Relaxed structures from a DFT study of the Si vacancy at the Frank partial of interstitial type in Si (Fd-3m)

They can include metastable forms and reference structures, such as a clean host or a free molecule. Learned potentials proposed many of the starting structures, and made any amorphous part.

The defect in the dipole's cell (Si623), relaxed in r2SCAN:
623
Lattice="20.0514 -20.3168 -0.0005 20.2121 20.3168 -0.0013 0 0 15.3992" pbc="T T T"
Si 23.068 -12.946 0.025
Si 25.345 -12.391 0.045
Si 14.12 -9.173 0.006
Si 14.138 -6.782 0.049
Si 25.577 6.786 0.027
Si 18.798 9.016 0.038
Si 21.047 9.768 0.014
Si 14.335 12.397 0.019
Si 25.369 -10.049 0.086
Si 18.651 -9.762 0.078
Si 27.654 -9.522 0.121
Si 20.898 -9.01 0.079
Si 27.653 -7.139 0.132
Si 20.923 -6.661 0.11
Si 29.916 -6.558 0.137
Si 23.201 -5.972 0.121
Si 16.37 -5.905 0.105
Si 16.384 -3.529 0.143
Si 11.807 -2.832 0.128
Si 18.661 -2.745 0.15
Si 21.036 2.747 0.131
Si 27.896 2.823 0.106
Si 23.316 3.529 0.114
Si 16.447 3.595 0.148
Si 23.337 5.911 0.059
Si 16.49 5.973 0.105
Si 18.771 6.664 0.08
Si 12.022 7.137 0.134
Si 12.035 9.52 0.114
Si 14.32 10.052 0.063
Si 29.934 -4.16 0.175
Si 23.244 -3.597 0.154
Si 25.53 -2.888 0.174
Si 18.71 -0.373 0.205
Si 20.985 0.374 0.2
Si 14.161 2.877 0.18
Si 9.741 4.161 0.184
Si 9.75 6.559 0.153
Si 25.52 -0.465 0.28
Si 14.177 0.448 0.297
Si 11.912 -0.31 0.433
Si 27.78 0.304 0.417
Si 8.292 -1.341 1.472
Si 31.385 1.344 1.454
Si 6.005 -1.133 1.593
Si 33.733 -1.124 1.633
Si 33.671 1.137 1.572
Si 19.744 -19.146 1.725
Si 35.841 -1.959 1.711
Si 5.943 1.129 1.651
Si 3.832 1.962 1.734
Si 37.806 1.968 1.701
Si 22.086 18.352 1.721
Si 19.939 19.16 1.73
Si 17.549 -16.009 1.796
Si 19.742 -15.216 1.815
Si 13.066 -13.219 1.828
Si 15.238 -12.243 1.815
Si 6.386 -4.769 1.836
Si 8.505 -3.638 1.838
Si 31.184 3.641 1.816
Si 33.299 4.772 1.807
Si 19.935 15.219 1.841
Si 22.13 16.01 1.827
Si 24.097 -16.054 1.874
Si 19.737 -12.893 1.895
Si 15.275 -9.889 1.927
Si 10.826 -9.583 1.896
Si 10.865 -7.205 1.892
Si 33.326 -4.738 1.889
Si 35.622 -4.257 1.855
Si 6.343 4.742 1.906
Si 28.848 7.209 1.871
Si 22.198 9.029 1.941
Si 28.898 9.589 1.888
Si 24.428 9.887 1.918
Si 17.705 12.153 1.914
Si 24.433 12.245 1.88
Si 19.939 12.886 1.889
Si 26.618 13.221 1.861
Si 13.247 13.253 1.944
Si 26.388 -13.25 1.989
Si 21.96 -12.15 1.954
Si 28.729 -10.445 2.049
Si 22 -9.816 2.001
Si 24.275 -9.189 2.013
Si 17.502 -9.04 2.011
Si 30.995 -7.498 2.046
Si 24.302 -6.825 2.042
Si 17.523 -6.681 2.025
Si 12.992 -6.053 1.986
Si 19.78 -5.895 2.039
Si 12.974 -3.616 2.049
Si 24.468 2.745 2.046
Si 26.729 3.606 2.024
Si 19.917 5.888 2.007
Si 26.725 6.045 1.96
Si 22.183 6.666 1.982
Si 15.381 6.822 2.027
Si 15.409 9.186 1.989
Si 17.684 9.816 1.96
Si 10.947 10.438 2.042
Si 26.582 -6.207 2.06
Si 26.621 -3.799 2.09
Si 19.813 -3.531 2.07
Si 28.898 -3.154 2.136
Si 15.24 -2.777 2.089
Si 22.099 -2.795 2.082
Si 22.124 -0.418 2.132
Si 17.569 0.409 2.139
Si 17.592 2.788 2.076
Si 10.781 3.15 2.143
Si 19.881 3.523 2.053
Si 13.063 3.791 2.092
Si 13.099 6.201 2.057
Si 8.655 7.494 2.07
Si 15.308 -0.37 2.201
Si 24.39 0.347 2.178
Si 28.812 -0.714 2.417
Si 10.874 0.708 2.433
Si 8.819 -0.071 3.336
Si 30.864 0.074 3.319
Si 5.029 -1.925 3.54
Si 34.644 1.924 3.518
Si 32.534 -1.593 3.556
Si 2.874 -1.154 3.639
Si 36.836 -1.164 3.636
Si 36.794 1.143 3.605
Si 7.145 1.597 3.571
Si 20.744 -18.339 3.661
Si 20.808 -15.996 3.743
Si 16.454 -15.249 3.725
Si 16.389 -12.926 3.719
Si 2.833 1.161 3.658
Si 34.5 4.212 3.718
Si 18.929 18.356 3.662
Si 23.018 -15.254 3.803
Si 18.593 -12.143 3.821
Si 11.977 -10.245 3.824
Si 9.712 -6.546 3.804
Si 5.181 -4.215 3.751
Si 9.727 -4.155 3.789
Si 32.243 -3.879 3.812
Si 7.43 3.882 3.826
Si 29.964 4.16 3.767
Si 29.996 6.552 3.787
Si 32.135 7.71 3.773
Si 25.584 9.179 3.848
Si 27.747 10.247 3.812
Si 21.051 12.111 3.819
Si 27.787 12.612 3.793
Si 23.264 12.919 3.801
Si 16.614 12.957 3.836
Si 23.226 15.241 3.758
Si 16.643 15.271 3.787
Si 18.86 16.012 3.764
Si 22.942 -12.945 3.935
Si 25.264 -12.397 3.924
Si 25.351 -10.059 3.938
Si 18.645 -9.81 3.936
Si 14.151 -9.196 3.877
Si 20.884 -9.033 3.934
Si 14.151 -6.806 3.91
Si 23.332 5.908 3.913
Si 18.773 6.665 3.928
Si 25.568 6.785 3.884
Si 18.799 9.017 3.887
Si 21.048 9.769 3.863
Si 14.319 10.052 3.911
Si 14.335 12.396 3.869
Si 27.641 -9.532 3.97
Si 27.644 -7.148 3.981
Si 20.917 -6.682 3.959
Si 29.91 -6.564 3.987
Si 16.404 -5.992 3.993
Si 23.193 -5.984 3.97
Si 29.931 -4.165 4.025
Si 16.4 -3.584 4.014
Si 23.24 -3.607 4.004
Si 25.525 -2.894 4.024
Si 11.802 -2.826 3.979
Si 18.662 -2.761 4.003
Si 20.983 0.367 4.05
Si 21.034 2.742 3.981
Si 27.893 2.821 3.958
Si 14.16 2.884 4.027
Si 23.313 3.526 3.965
Si 16.447 3.597 3.997
Si 9.745 4.16 4.035
Si 16.491 5.974 3.954
Si 9.761 6.558 3.997
Si 12.029 7.138 3.979
Si 12.034 9.52 3.96
Si 25.517 -0.47 4.13
Si 18.708 -0.384 4.056
Si 14.174 0.459 4.143
Si 11.912 -0.306 4.283
Si 27.777 0.3 4.268
Si 8.292 -1.34 5.323
Si 31.387 1.342 5.306
Si 6.004 -1.133 5.443
Si 33.676 1.14 5.428
Si 33.734 -1.122 5.487
Si 5.943 1.129 5.5
Si 37.798 1.924 5.541
Si 19.748 -19.148 5.587
Si 17.54 -16.07 5.629
Si 35.844 -1.948 5.573
Si 3.834 1.965 5.583
Si 22.087 18.347 5.573
Si 19.943 19.158 5.585
Si 24.095 -16.051 5.723
Si 19.699 -15.206 5.665
Si 13.094 -13.234 5.691
Si 15.291 -12.283 5.686
Si 10.822 -9.582 5.742
Si 10.862 -7.204 5.739
Si 6.383 -4.765 5.688
Si 33.329 -4.735 5.74
Si 35.624 -4.248 5.71
Si 8.502 -3.636 5.689
Si 31.183 3.637 5.667
Si 33.299 4.763 5.655
Si 28.854 7.21 5.726
Si 28.896 9.59 5.736
Si 24.431 12.246 5.732
Si 19.939 12.883 5.741
Si 26.614 13.225 5.713
Si 19.936 15.215 5.694
Si 22.131 16.006 5.678
Si 26.411 -13.247 5.814
Si 15.319 -9.933 5.799
Si 12.989 -6.051 5.83
Si 6.343 4.743 5.753
Si 26.727 6.045 5.813
Si 22.179 6.667 5.834
Si 22.196 9.03 5.792
Si 15.408 9.186 5.838
Si 17.684 9.815 5.809
Si 24.425 9.888 5.769
Si 17.705 12.151 5.764
Si 13.25 13.256 5.793
Si 19.369 -12.91 5.897
Si 21.73 -12.17 5.884
Si 28.735 -10.443 5.894
Si 21.968 -9.843 5.867
Si 24.255 -9.212 5.864
Si 30.998 -7.496 5.895
Si 17.567 -6.814 5.934
Si 24.289 -6.843 5.892
Si 26.573 -6.218 5.909
Si 19.783 -5.921 5.897
Si 26.616 -3.806 5.939
Si 12.972 -3.613 5.894
Si 19.81 -3.548 5.923
Si 15.235 -2.761 5.92
Si 22.096 -2.805 5.932
Si 24.467 2.743 5.897
Si 17.592 2.79 5.924
Si 19.881 3.524 5.901
Si 26.729 3.605 5.875
Si 13.064 3.793 5.941
Si 19.915 5.889 5.857
Si 13.1 6.202 5.905
Si 15.382 6.822 5.876
Si 8.671 7.495 5.905
Si 10.951 10.44 5.889
Si 17.606 -9.253 5.989
Si 28.895 -3.158 5.985
Si 15.306 -0.359 6.039
Si 22.121 -0.424 5.982
Si 24.388 0.344 6.027
Si 17.569 0.412 5.985
Si 10.784 3.152 5.994
Si 28.811 -0.716 6.267
Si 10.875 0.711 6.282
Si 8.819 -0.069 7.186
Si 30.863 0.075 7.171
Si 16.769 -12.936 7.387
Si 5.023 -1.917 7.39
Si 32.536 -1.59 7.409
Si 7.147 1.599 7.418
Si 34.66 1.941 7.367
Si 20.738 -18.301 7.517
Si 16.48 -15.235 7.538
Si 2.868 -1.141 7.488
Si 36.842 -1.145 7.5
Si 2.824 1.178 7.505
Si 36.81 1.168 7.481
Si 18.928 18.356 7.514
Si 20.788 -15.944 7.598
Si 23.017 -15.242 7.645
Si 5.177 -4.208 7.601
Si 9.727 -4.154 7.638
Si 29.97 4.164 7.619
Si 34.516 4.232 7.562
Si 30.009 6.556 7.638
Si 32.157 7.712 7.622
Si 27.786 12.615 7.643
Si 23.224 15.243 7.611
Si 16.644 15.271 7.638
Si 18.859 16.013 7.615
Si 23.012 -12.927 7.713
Si 25.312 -12.387 7.731
Si 11.977 -10.242 7.663
Si 14.147 -9.191 7.706
Si 14.149 -6.799 7.749
Si 9.711 -6.545 7.652
Si 32.247 -3.875 7.661
Si 7.432 3.884 7.672
Si 25.568 6.786 7.734
Si 18.798 9.017 7.737
Si 25.584 9.18 7.697
Si 21.046 9.769 7.714
Si 27.746 10.249 7.661
Si 21.05 12.111 7.67
Si 14.335 12.397 7.719
Si 23.263 12.92 7.653
Si 16.614 12.956 7.686
Si 25.369 -10.048 7.781
Si 27.655 -9.523 7.816
Si 20.914 -9.041 7.821
Si 27.652 -7.14 7.83
Si 20.916 -6.683 7.821
Si 29.916 -6.559 7.835
Si 23.197 -5.989 7.824
Si 16.388 -5.94 7.793
Si 16.392 -3.55 7.834
Si 11.802 -2.825 7.826
Si 18.663 -2.752 7.846
Si 21.034 2.744 7.83
Si 27.897 2.823 7.809
Si 23.314 3.528 7.814
Si 16.447 3.597 7.846
Si 23.331 5.91 7.762
Si 16.491 5.975 7.804
Si 9.762 6.56 7.842
Si 18.771 6.665 7.779
Si 12.03 7.139 7.827
Si 12.035 9.522 7.81
Si 14.32 10.053 7.761
Si 29.935 -4.16 7.875
Si 23.24 -3.609 7.853
Si 25.527 -2.894 7.873
Si 18.71 -0.377 7.902
Si 20.984 0.371 7.898
Si 14.161 2.885 7.875
Si 9.747 4.162 7.883
Si 18.811 -10.127 8.007
Si 25.518 -0.469 7.978
Si 14.174 0.46 7.989
Si 11.912 -0.305 8.131
Si 27.778 0.303 8.117
Si 8.291 -1.338 9.172
Si 31.396 1.354 9.152
Si 6.004 -1.13 9.293
Si 33.739 -1.112 9.335
Si 5.945 1.132 9.348
Si 33.683 1.152 9.274
Si 19.745 -19.134 9.427
Si 19.68 -14.93 9.417
Si 19.646 -12.463 9.416
Si 15.492 -12.25 9.405
Si 35.845 -1.95 9.423
Si 3.838 1.971 9.428
Si 37.825 2.019 9.399
Si 22.083 18.358 9.422
Si 19.938 19.168 9.432
Si 17.571 -15.944 9.478
Si 13.219 -13.201 9.481
Si 6.38 -4.76 9.537
Si 8.502 -3.635 9.539
Si 31.206 3.654 9.512
Si 33.331 4.791 9.502
Si 19.936 15.217 9.545
Si 22.129 16.014 9.528
Si 24.098 -16.044 9.561
Si 21.964 -12.09 9.648
Si 15.334 -9.905 9.608
Si 10.823 -9.582 9.583
Si 10.862 -7.203 9.585
Si 33.329 -4.734 9.59
Si 35.624 -4.249 9.56
Si 6.346 4.746 9.599
Si 28.856 7.211 9.569
Si 22.196 9.029 9.642
Si 28.897 9.591 9.582
Si 24.425 9.888 9.619
Si 17.705 12.152 9.614
Si 24.431 12.247 9.582
Si 19.939 12.885 9.592
Si 26.613 13.228 9.563
Si 13.25 13.257 9.643
Si 26.416 -13.245 9.652
Si 28.737 -10.441 9.745
Si 22.077 -9.77 9.721
Si 24.334 -9.157 9.725
Si 17.555 -9.05 9.703
Si 30.999 -7.494 9.745
Si 24.324 -6.802 9.745
Si 17.548 -6.681 9.71
Si 12.988 -6.049 9.671
Si 19.792 -5.881 9.74
Si 12.972 -3.611 9.74
Si 24.47 2.747 9.745
Si 26.731 3.608 9.724
Si 19.914 5.889 9.707
Si 26.729 6.046 9.66
Si 22.178 6.666 9.683
Si 15.382 6.822 9.726
Si 15.408 9.186 9.688
Si 17.684 9.816 9.66
Si 10.953 10.442 9.739
Si 26.6 -6.19 9.76
Si 26.631 -3.787 9.788
Si 19.818 -3.52 9.769
Si 28.907 -3.144 9.834
Si 15.234 -2.758 9.762
Si 22.104 -2.79 9.78
Si 22.127 -0.414 9.83
Si 17.569 0.413 9.834
Si 17.592 2.791 9.774
Si 10.784 3.152 9.843
Si 19.881 3.524 9.751
Si 13.064 3.793 9.791
Si 13.1 6.202 9.755
Si 8.675 7.497 9.75
Si 15.305 -0.357 9.886
Si 24.393 0.35 9.876
Si 28.818 -0.706 10.115
Si 10.875 0.712 10.131
Si 8.82 -0.069 11.035
Si 30.868 0.087 11.016
Si 5.016 -1.908 11.238
Si 34.657 1.946 11.221
Si 20.734 -18.238 11.322
Si 32.537 -1.583 11.254
Si 2.861 -1.125 11.335
Si 36.846 -1.129 11.337
Si 2.811 1.2 11.347
Si 36.815 1.19 11.309
Si 7.147 1.599 11.268
Si 20.77 -15.855 11.359
Si 16.477 -15.211 11.423
Si 16.471 -12.888 11.444
Si 34.523 4.238 11.423
Si 32.209 7.717 11.423
Si 18.929 18.362 11.361
Si 23.02 -15.234 11.48
Si 18.665 -12.045 11.522
Si 11.983 -10.241 11.501
Si 14.149 -9.195 11.535
Si 9.712 -6.545 11.499
Si 5.174 -4.202 11.451
Si 9.727 -4.154 11.486
Si 32.248 -3.869 11.51
Si 7.432 3.885 11.52
Si 29.981 4.169 11.461
Si 30.042 6.561 11.46
Si 25.585 9.18 11.545
Si 27.747 10.249 11.507
Si 21.051 12.111 11.52
Si 27.787 12.614 11.49
Si 23.263 12.922 11.503
Si 16.615 12.956 11.536
Si 23.224 15.245 11.459
Si 16.644 15.271 11.487
Si 18.859 16.017 11.464
Si 23.059 -12.926 11.561
Si 25.344 -12.38 11.583
Si 25.392 -10.041 11.643
Si 20.911 -8.995 11.633
Si 14.151 -6.799 11.586
Si 16.383 -5.924 11.636
Si 23.331 5.91 11.611
Si 18.77 6.665 11.63
Si 25.567 6.787 11.58
Si 18.798 9.016 11.587
Si 21.047 9.769 11.564
Si 14.32 10.052 11.611
Si 14.335 12.397 11.569
Si 18.651 -9.72 11.665
Si 27.671 -9.517 11.674
Si 27.659 -7.134 11.682
Si 20.933 -6.649 11.664
Si 29.921 -6.553 11.687
Si 23.211 -5.963 11.673
Si 29.937 -4.155 11.725
Si 23.249 -3.589 11.704
Si 16.389 -3.539 11.682
Si 25.535 -2.882 11.723
Si 11.803 -2.824 11.674
Si 18.662 -2.745 11.696
Si 20.985 0.373 11.748
Si 21.035 2.746 11.68
Si 27.904 2.828 11.655
Si 14.16 2.885 11.726
Si 23.314 3.529 11.664
Si 16.447 3.597 11.696
Si 9.747 4.162 11.733
Si 16.489 5.974 11.655
Si 9.763 6.56 11.691
Si 12.03 7.137 11.678
Si 12.035 9.521 11.661
Si 25.523 -0.461 11.829
Si 18.709 -0.372 11.753
Si 14.173 0.46 11.839
Si 11.912 -0.304 11.981
Si 27.784 0.308 11.965
Si 8.292 -1.339 13.021
Si 31.392 1.353 13.004
Si 6.005 -1.131 13.141
Si 33.679 1.148 13.122
Si 33.736 -1.114 13.183
Si 5.942 1.131 13.196
Si 19.753 -19.104 13.25
Si 17.558 -15.986 13.346
Si 35.847 -1.941 13.261
Si 3.832 1.966 13.276
Si 37.808 1.99 13.254
Si 22.083 18.361 13.268
Si 19.945 19.19 13.268
Si 24.091 -16.049 13.406
Si 19.747 -15.178 13.363
Si 13.098 -13.208 13.382
Si 19.762 -12.854 13.442
Si 15.278 -12.231 13.376
Si 10.826 -9.586 13.427
Si 10.864 -7.206 13.431
Si 6.383 -4.763 13.383
Si 33.331 -4.731 13.438
Si 35.625 -4.242 13.405
Si 8.505 -3.636 13.389
Si 31.195 3.65 13.366
Si 6.341 4.745 13.444
Si 33.313 4.783 13.357
Si 28.871 7.21 13.4
Si 28.9 9.589 13.427
Si 24.433 12.246 13.431
Si 19.939 12.884 13.44
Si 26.616 13.226 13.41
Si 19.936 15.217 13.392
Si 22.128 16.016 13.375
Si 26.426 -13.247 13.509
Si 21.99 -12.132 13.501
Si 15.282 -9.877 13.479
Si 12.99 -6.053 13.517
Si 26.738 6.047 13.498
Si 22.18 6.666 13.533
Si 22.198 9.029 13.492
Si 15.407 9.185 13.538
Si 17.683 9.814 13.51
Si 24.428 9.888 13.469
Si 17.705 12.15 13.464
Si 13.252 13.259 13.493
Si 28.743 -10.441 13.6
Si 22.017 -9.799 13.551
Si 24.292 -9.177 13.564
Si 17.498 -8.999 13.573
Si 31.001 -7.493 13.596
Si 24.312 -6.815 13.593
Si 17.521 -6.647 13.578
Si 26.591 -6.199 13.61
Si 19.785 -5.879 13.588
Si 26.626 -3.792 13.639
Si 12.972 -3.613 13.587
Si 19.816 -3.518 13.619
Si 15.232 -2.755 13.615
Si 22.103 -2.787 13.631
Si 24.472 2.748 13.594
Si 17.592 2.791 13.625
Si 19.881 3.524 13.601
Si 26.734 3.609 13.57
Si 13.064 3.789 13.644
Si 19.915 5.889 13.557
Si 13.095 6.2 13.609
Si 15.378 6.821 13.578
Si 8.681 7.495 13.605
Si 10.957 10.443 13.592
Si 28.902 -3.148 13.685
Si 15.304 -0.356 13.737
Si 22.127 -0.411 13.681
Si 17.569 0.413 13.685
Si 24.394 0.352 13.727
Si 10.782 3.151 13.694
Si 28.814 -0.709 13.965
Si 10.874 0.709 13.983
Si 8.817 -0.068 14.885
Si 30.865 0.079 14.865
Si 5.03 -1.925 15.088
Si 32.534 -1.59 15.102
Si 7.141 1.599 15.118
Si 34.651 1.935 15.072
Si 20.753 -18.337 15.201
Si 2.877 -1.153 15.186
Si 36.841 -1.146 15.188
Si 2.839 1.162 15.202
Si 36.804 1.166 15.164
Si 18.933 18.37 15.199
Si 20.825 -15.997 15.282
Si 23.038 -15.257 15.344
Si 16.462 -15.232 15.278
Si 16.429 -12.912 15.303
Si 5.181 -4.214 15.301
Si 9.731 -4.159 15.337
Si 29.966 4.162 15.314
Si 34.507 4.225 15.274
Si 29.99 6.554 15.328
Si 32.12 7.715 15.307
Si 27.791 12.612 15.339
Si 23.224 15.245 15.306
Si 16.646 15.273 15.332
Si 18.861 16.023 15.309
Si 18.635 -12.097 15.373
Si 11.96 -10.238 15.362
Si 9.719 -6.551 15.351
Si 32.245 -3.875 15.359
Si 7.424 3.885 15.37
Si 25.59 9.179 15.395
Si 27.754 10.246 15.358
Si 21.051 12.11 15.369
Si 23.264 12.921 15.351
Si 16.616 12.958 15.384
